Relaxed structures from a DFT study of a Si dangling bond (backed by three O) near the interface of SiO2 on Si(001)

They can include metastable forms and reference structures, such as a clean host or a free molecule. Learned potentials proposed many of the starting structures, and made any amorphous part.

A reaction's end (H7O86Si166, net moment 1 μB), relaxed in HSE06:
259
Lattice="12.1738 0 0 0 12.1738 0 -0.3008 0.1299 29.8115" pbc="T T T"
O 0.97 8.33 0.036
O 5.982 6.081 0.134
Si 9.371 11.262 0.135
O 3.823 1.377 0.254
Si 2.464 8.954 0.422
O 10.434 10.115 0.516
Si 2.271 0.923 0.57
Si 5.302 1.916 0.724
Si 4.492 5.559 0.651
Si 7.468 6.625 0.699
Si 11.728 7.685 0.658
Si 7.131 10.571 0.658
Si 11.912 3.913 0.77
Si 9.566 3.296 0.93
O 9.87 0.329 1.026
Si 2.33 10.982 1.707
Si 3.524 7.344 1.839
Si 10.915 9.439 1.95
Si 6.122 0.078 1.953
Si 1.122 2.435 1.975
Si 12.105 5.876 2.009
Si 7.211 8.595 1.958
Si 4.827 3.74 2.081
Si 8.419 4.977 2.065
Si 9.663 1.402 2.243
Si 0.525 10.417 3.188
Si 4.18 11.56 3.167
Si 2.927 3.145 3.331
Si 1.772 6.645 3.276
Si 5.329 8.013 3.257
Si 6.645 4.288 3.427
Si 10.254 5.561 3.41
Si 9.046 9.096 3.353
Si 7.81 0.69 3.459
Si 11.588 1.782 3.467
Si 3.55 1.223 4.574
Si 1.132 8.55 4.56
Si 4.756 9.805 4.646
Si 10.881 3.68 4.706
Si 2.37 4.92 4.736
Si 5.995 6.183 4.655
Si 8.446 10.963 4.689
Si -0.045 12.11 4.741
Si 7.207 2.486 4.804
Si 9.657 7.348 4.781
Si 1.785 0.613 6.028
Si 5.333 1.836 6.032
Si 11.528 7.975 6.034
Si 2.934 9.158 5.987
Si 6.598 10.37 6.025
Si 9.068 3.076 6.089
Si 0.524 4.308 6.056
Si 4.205 5.533 6.051
Si 7.802 6.739 6.071
Si 10.264 11.558 6.061
Si 9.67 1.232 7.405
Si 1.145 2.457 7.374
Si 4.778 3.679 7.389
Si 8.431 4.906 7.42
Si -0.071 6.137 7.399
Si 3.569 7.356 7.388
Si 7.206 8.561 7.419
Si 10.882 9.758 7.429
Si 2.359 10.969 7.389
Si 5.987 12.197 7.387
Si 7.823 0.641 8.737
Si 11.495 1.861 8.746
Si 2.957 3.081 8.743
Si 6.601 4.274 8.761
Si 10.272 5.524 8.752
Si 1.754 6.727 8.753
Si 5.39 7.94 8.774
Si 9.044 9.146 8.778
Si 0.532 10.398 8.764
Si 4.173 11.576 8.752
Si -0.076 0.058 10.118
Si 3.561 1.248 10.093
Si 7.232 2.46 10.114
Si 10.897 3.695 10.106
Si 2.372 4.9 10.113
Si 5.987 6.093 10.133
Si 9.636 7.305 10.137
Si 1.123 8.55 10.093
Si 4.784 9.768 10.118
Si 8.435 11 10.101
Si 5.39 1.848 11.444
Si 2.947 9.139 11.44
Si 1.744 0.665 11.48
Si 9.061 3.104 11.463
Si 0.567 4.277 11.47
Si 4.169 5.495 11.518
Si 7.814 6.677 11.506
Si 11.478 7.927 11.455
Si 6.609 10.4 11.458
Si 10.258 11.63 11.453
Si 9.678 1.3 12.818
Si 4.803 3.639 12.846
Si -0.035 6.102 12.803
Si 3.53 7.347 12.847
Si 7.186 8.55 12.778
Si 10.831 9.769 12.76
Si 2.329 10.963 12.761
Si 5.995 12.227 12.823
Si 1.184 2.485 12.889
Si 8.443 4.862 12.914
Si 8.986 9.202 14.105
Si 0.499 10.324 14.08
Si 4.138 11.556 14.118
Si 7.826 0.753 14.155
Si 11.494 1.903 14.207
Si 10.354 5.509 14.176
Si 1.735 6.695 14.241
Si 5.372 7.98 14.153
Si 3.048 3.014 14.283
Si 6.575 4.224 14.274
Si 9.716 7.404 15.413
Si 8.368 11.068 15.423
Si -0.101 12.15 15.409
Si 5.974 6.166 15.478
Si 1.052 8.544 15.547
Si 4.772 9.786 15.53
Si 3.587 1.099 15.616
Si 10.922 3.713 15.63
Si 2.501 4.895 15.596
Si 7.145 2.393 15.743
Si 7.942 6.598 16.635
Si 10.281 11.43 16.709
Si 1.775 0.097 16.796
Si 2.835 9.351 16.805
Si 6.437 10.929 16.757
Si 8.885 3.562 16.879
Si 0.682 4.317 16.924
Si 11.248 8.454 16.864
Si 5.532 1.043 16.988
Si 4.307 5.572 17.003
O 8.292 5.072 17.109
O 10.733 9.948 17.232
O 2.328 10.818 17.304
O 0.399 5.764 17.61
H 4.796 4.346 17.699
H 10.038 0.135 17.883
O 7.848 7.635 17.89
O 3.083 8.417 18.141
O 1.267 0.755 18.193
O 1.051 3.333 18.172
O 6.876 10.159 18.151
O 9.216 3.115 18.42
O 11.335 7.832 18.37
Si 4.153 7.298 18.643
Si 11.702 6.342 18.837
Si 7.03 8.682 18.797
Si 1.583 2.082 19.038
O 10.365 5.467 18.989
O 5.546 8.069 18.951
Si 4.603 1.334 19.199
O 3.194 2.177 19.234
Si 9.663 4.149 19.593
O 4.322 12.009 19.804
H 11.778 10.226 19.967
O 3.727 6.716 20.122
O 5.624 2.11 20.188
O 0.402 6.342 20.173
O 7.835 8.834 20.185
O 0.777 1.973 20.438
O 8.403 4.639 20.447
H 0.161 10.439 20.413
O 10.755 3.405 20.48
O 6.08 5.734 20.805
O 10.582 0.873 21.144
O 7.994 1.46 21.097
H 2.401 7.96 21.07
O 8.713 11.146 21.142
Si 3.458 11.388 21.064
Si 11.531 2.193 21.176
Si 4.704 6.356 21.385
Si 6.543 2.021 21.514
Si 7.267 4.92 21.533
Si 8.12 9.693 21.524
Si 9.109 0.438 21.665
Si 0.538 6.953 21.657
O 1.717 8.048 21.737
O 4.217 10.111 21.709
O 6.713 3.513 22.106
O 11.326 7.653 22.068
O 3.345 0.36 22.212
O 5.04 7.696 22.208
O 4.005 5.231 22.303
O 6.724 9.795 22.315
O 9.194 9.019 22.499
O 5.853 1.079 22.646
O 0.795 5.689 22.631
Si 5.237 9.248 22.605
O 11.773 2.654 22.707
O 7.769 5.814 22.785
Si 4.331 1.141 23.221
O 3.895 2.688 23.183
O 9.97 4.572 23.21
Si 10.383 8.233 23.224
O 9.037 0.53 23.28
Si 3.879 4.239 23.574
Si 11.007 3.51 23.845
Si 8.954 5.641 23.872
O 9.726 7.035 24.099
Si 1.083 5.314 24.165
O 11.263 9.149 24.233
O 4.999 9.416 24.203
O 2.464 4.517 24.281
O 11.302 0.242 24.485
Si 9.853 0.937 24.604
O 4.237 0.458 24.693
O 10.109 2.523 24.749
O -0.078 4.324 24.717
O 5.047 4.527 24.662
O 1.144 6.669 25.024
O 1.695 11.997 24.98
O 4.803 7.055 25.166
O 8.406 5.107 25.285
Si 5.435 8.507 25.475
O 7.058 8.501 25.639
Si 0.222 12.153 25.628
Si 11.176 9.369 25.842
Si 3.084 12.278 25.774
O 9.069 0.455 25.909
Si 4.949 5.609 25.861
O 9.589 9.413 26.124
O -0.245 10.741 26.305
Si 1.126 7.37 26.475
O 2.263 8.519 26.514
O 0.321 1.302 26.599
O 11.873 8.127 26.632
Si 8.075 9.268 26.647
O 2.912 1.391 26.749
O 6.285 5.727 26.745
O 3.303 11.005 26.737
Si 7.758 5.072 26.757
O 3.689 5.214 26.77
O 7.471 10.76 26.835
O 4.811 8.986 26.893
O 7.47 3.556 27.213
Si 8.293 12.103 27.201
Si 3.315 9.483 27.268
Si 1.563 1.921 27.482
O 1.755 3.541 27.64
O 1.4 6.197 27.577
O 7.291 1.044 27.779
Si 2.488 4.998 27.817
O 8.725 5.887 27.773
O 8.168 8.478 28.05
Si 7.295 2.52 28.43
O 9.331 11.732 28.381
Si 8.738 7.157 28.811
O 1.286 1.212 28.911
O 3.006 9.391 28.855
H -0.167 4.276 29.171
H 6.04 10.485 29.23
O 5.901 2.595 29.266
O 3.171 5.172 29.277
O 8.56 2.818 29.382
O 10.263 7.427 29.351

A reaction's end (H7O86Si166, net moment 1 μB), relaxed in HSE06:
259
Lattice="12.1738 0 0 0 12.1738 0 -0.3008 0.1299 29.8115" pbc="T T T"
O 0.971 8.331 0.042
O 5.984 6.082 0.14
Si 9.372 11.264 0.141
O 3.824 1.378 0.26
Si 2.466 8.955 0.428
O 10.435 10.116 0.522
Si 2.272 0.924 0.577
Si 5.303 1.917 0.73
Si 4.493 5.561 0.656
Si 7.469 6.626 0.704
Si 11.729 7.686 0.664
Si 7.131 10.572 0.664
Si 11.913 3.913 0.776
Si 9.567 3.297 0.936
O 9.871 0.33 1.032
Si 2.331 10.983 1.713
Si 3.525 7.345 1.845
Si 6.123 0.079 1.959
Si 1.123 2.436 1.982
Si 12.106 5.877 2.014
Si 7.212 8.596 1.964
Si 10.917 9.44 1.955
Si 4.828 3.741 2.087
Si 8.42 4.978 2.071
Si 9.664 1.403 2.249
Si 0.526 10.418 3.194
Si 4.181 11.56 3.173
Si 2.928 3.146 3.337
Si 1.773 6.646 3.282
Si 5.33 8.014 3.263
Si 6.646 4.289 3.433
Si 10.255 5.562 3.416
Si 9.047 9.096 3.359
Si 7.811 0.691 3.465
Si 11.589 1.782 3.474
Si 3.551 1.224 4.58
Si 1.133 8.551 4.566
Si 10.882 3.681 4.712
Si 2.37 4.921 4.742
Si 5.996 6.183 4.661
Si 4.757 9.805 4.652
Si 8.447 10.963 4.695
Si -0.044 12.11 4.747
Si 7.207 2.487 4.81
Si 9.658 7.348 4.787
Si 1.786 0.613 6.034
Si 5.334 1.837 6.038
Si 11.529 7.975 6.04
Si 2.935 9.158 5.993
Si 6.599 10.37 6.031
Si 9.069 3.077 6.095
Si 0.525 4.309 6.062
Si 4.206 5.533 6.057
Si 7.803 6.739 6.077
Si 10.265 11.559 6.068
Si 9.671 1.232 7.411
Si 1.145 2.458 7.38
Si 4.778 3.679 7.395
Si 8.431 4.906 7.426
Si -0.07 6.137 7.405
Si 3.57 7.356 7.394
Si 7.207 8.562 7.426
Si 10.882 9.758 7.436
Si 2.36 10.969 7.395
Si 5.987 12.198 7.393
Si 7.824 0.641 8.743
Si 2.958 3.081 8.749
Si 11.496 1.861 8.752
Si 6.602 4.274 8.767
Si 10.272 5.524 8.758
Si 1.755 6.727 8.759
Si 5.39 7.94 8.78
Si 9.044 9.146 8.784
Si 0.533 10.398 8.77
Si 4.174 11.576 8.758
Si -0.075 0.058 10.124
Si 3.562 1.248 10.099
Si 7.233 2.461 10.12
Si 10.898 3.695 10.113
Si 2.372 4.9 10.119
Si 5.987 6.093 10.139
Si 9.637 7.305 10.143
Si 1.123 8.55 10.099
Si 4.785 9.768 10.124
Si 8.435 11 10.107
Si 5.391 1.848 11.45
Si 2.947 9.139 11.446
Si 1.745 0.665 11.486
Si 9.062 3.104 11.469
Si 0.567 4.277 11.476
Si 4.169 5.495 11.523
Si 7.815 6.677 11.512
Si 11.478 7.927 11.461
Si 6.61 10.399 11.465
Si 10.258 11.63 11.46
Si 9.678 1.3 12.824
Si -0.035 6.102 12.809
Si 7.186 8.55 12.784
Si 10.831 9.769 12.766
Si 2.33 10.963 12.767
Si 5.996 12.227 12.829
Si 1.185 2.485 12.896
Si 4.804 3.639 12.852
Si 8.443 4.862 12.921
Si 3.53 7.347 12.852
Si 8.987 9.201 14.111
Si 0.499 10.324 14.086
Si 4.139 11.556 14.125
Si 7.826 0.752 14.161
Si 11.494 1.903 14.212
Si 10.354 5.508 14.183
Si 1.736 6.695 14.246
Si 5.372 7.979 14.159
Si 3.049 3.013 14.289
Si 6.575 4.223 14.281
Si 9.716 7.403 15.421
Si 8.369 11.068 15.429
Si -0.101 12.15 15.414
Si 5.974 6.166 15.484
Si 4.772 9.786 15.536
Si 3.588 1.098 15.623
Si 10.922 3.712 15.636
Si 2.502 4.895 15.601
Si 1.053 8.544 15.552
Si 7.144 2.391 15.751
Si 7.942 6.597 16.641
Si 10.281 11.43 16.715
Si 1.775 0.097 16.801
Si 2.835 9.352 16.811
Si 6.438 10.928 16.763
Si 8.884 3.56 16.884
Si 0.684 4.317 16.928
Si 11.25 8.454 16.871
Si 5.531 1.04 16.998
Si 4.307 5.573 17.01
O 8.291 5.071 17.113
O 10.735 9.948 17.235
O 2.327 10.818 17.311
O 0.401 5.764 17.614
H 4.795 4.346 17.706
H 10.039 0.133 17.89
O 7.849 7.633 17.897
O 3.084 8.419 18.148
O 1.266 0.755 18.199
O 1.055 3.333 18.176
O 6.878 10.158 18.156
O 9.214 3.114 18.425
O 11.339 7.832 18.377
Si 4.154 7.299 18.649
Si 11.701 6.34 18.841
Si 7.032 8.682 18.804
Si 1.586 2.082 19.043
O 10.364 5.465 18.988
O 5.547 8.07 18.957
Si 4.604 1.327 19.212
O 3.196 2.174 19.241
Si 9.662 4.149 19.597
O 4.319 12.012 19.825
O 3.727 6.719 20.129
O 5.627 2.11 20.194
O 0.396 6.336 20.18
O 7.837 8.834 20.191
H 11.837 10.348 20.21
O 0.779 1.975 20.442
O 10.756 3.406 20.484
O 8.405 4.641 20.453
H 2.131 11.003 20.622
O 6.081 5.736 20.809
O 10.585 0.874 21.149
O 7.997 1.464 21.105
H 2.402 7.955 21.073
O 8.715 11.148 21.146
Si 3.462 11.391 21.08
Si 11.533 2.196 21.181
Si 4.707 6.359 21.391
Si 6.545 2.022 21.52
Si 7.268 4.922 21.537
Si 8.12 9.697 21.529
Si 9.111 0.44 21.671
Si 0.534 6.955 21.66
O 1.707 8.057 21.729
O 4.211 10.108 21.714
O 6.714 3.515 22.111
O 11.323 7.658 22.07
O 3.348 0.357 22.226
O 5.044 7.699 22.212
O 4.008 5.235 22.31
O 6.722 9.803 22.316
O 9.192 9.022 22.507
O 0.796 5.697 22.638
Si 5.237 9.253 22.606
O 5.855 1.082 22.653
O 11.774 2.658 22.711
O 7.77 5.816 22.79
Si 4.333 1.143 23.228
O 3.897 2.69 23.187
O 9.97 4.573 23.216
Si 10.382 8.236 23.23
O 9.041 0.531 23.286
Si 3.88 4.24 23.579
Si 11.008 3.513 23.85
Si 8.954 5.643 23.877
O 9.726 7.037 24.104
Si 1.084 5.318 24.171
O 11.264 9.151 24.238
O 5 9.42 24.206
O 2.464 4.518 24.284
O 11.306 0.245 24.49
Si 9.856 0.939 24.61
O 4.241 0.464 24.702
O -0.078 4.328 24.721
O 5.047 4.529 24.669
O 10.111 2.525 24.755
O 1.148 6.67 25.032
O 1.699 11.999 24.988
O 4.805 7.057 25.17
O 8.405 5.109 25.291
Si 5.436 8.51 25.478
O 7.059 8.504 25.643
Si 0.225 12.155 25.634
Si 11.178 9.371 25.848
Si 3.087 12.282 25.782
O 9.073 0.457 25.915
Si 4.949 5.612 25.866
O 9.591 9.415 26.13
O -0.244 10.743 26.309
Si 1.128 7.372 26.482
O 2.264 8.522 26.521
O 0.322 1.304 26.605
O 11.874 8.129 26.637
Si 8.076 9.27 26.651
O 3.305 11.009 26.746
O 2.913 1.394 26.758
Si 7.758 5.074 26.762
O 3.688 5.219 26.775
O 6.285 5.729 26.751
O 7.473 10.762 26.84
O 4.812 8.988 26.896
O 7.47 3.558 27.219
Si 8.295 12.104 27.207
Si 3.318 9.485 27.274
Si 1.565 1.924 27.488
O 1.756 3.545 27.645
O 1.401 6.2 27.585
O 7.293 1.046 27.783
Si 2.489 5 27.822
O 8.725 5.889 27.779
O 8.169 8.479 28.055
Si 7.296 2.522 28.436
O 9.333 11.733 28.388
Si 8.739 7.159 28.816
O 1.286 1.215 28.918
O 3.009 9.392 28.862
H -0.165 4.276 29.177
H 6.041 10.486 29.236
O 5.903 2.596 29.272
O 3.174 5.173 29.282
O 8.561 2.82 29.387
O 10.264 7.429 29.356
